Relaxed structures: ScCu6O8

One point defect at a time was put into ScCu6O8: Sc vacancy; Cu interstitial. The perfect cell has 60 atoms. Its lattice was held, and the atoms relaxed.

A neutral Sc vacancy in ScCu6O8 (Fm-3m), 60-atom cell, relaxed in r2SCAN:
{"group": "Pm-3m", "cell": {"a": 9.079}, "sites": [["Cu", "12i", 0, 0.2471, 0.2471], ["Cu", "12j", 0.2486, 0.2486, 0.5], ["O", "8g", 0.1452, 0.1452, 0.1452], ["O", "24m", 0.1401, 0.3583, 0.3583], ["Sc", "3c", 0, 0.5, 0.5]]}

A neutral Sc vacancy in ScCu6O8 (Fm-3m), 60-atom cell, relaxed in PBEsol:
{"group": "Pm-3m", "cell": {"a": 9.062}, "sites": [["Cu", "12i", 0, 0.2474, 0.2474], ["Cu", "12j", 0.2488, 0.2488, 0.5], ["O", "8g", 0.1433, 0.1433, 0.1433], ["O", "24m", 0.1398, 0.3586, 0.3586], ["Sc", "3c", 0, 0.5, 0.5]]}

A neutral Cu interstitial in ScCu6O8 (Fm-3m), 60-atom cell, relaxed in r2SCAN:
{"group": "Pm-3m", "cell": {"a": 9.079}, "sites": [["Cu", "1b", 0.5, 0.5, 0.5], ["Cu", "12i", 0, 0.2502, 0.2502], ["Cu", "12j", 0.2539, 0.2539, 0.5], ["O", "8g", 0.141, 0.141, 0.141], ["O", "24m", 0.1408, 0.3588, 0.3588], ["Sc", "1a", 0, 0, 0], ["Sc", "3c", 0, 0.5, 0.5]]}

A neutral Cu interstitial in ScCu6O8 (Fm-3m), 60-atom cell, relaxed in PBEsol:
{"group": "Pm-3m", "cell": {"a": 9.062}, "sites": [["Cu", "1b", 0.5, 0.5, 0.5], ["Cu", "12i", 0, 0.2502, 0.2502], ["Cu", "12j", 0.255, 0.255, 0.5], ["O", "8g", 0.1406, 0.1406, 0.1406], ["O", "24m", 0.1405, 0.3592, 0.3592], ["Sc", "1a", 0, 0, 0], ["Sc", "3c", 0, 0.5, 0.5]]}
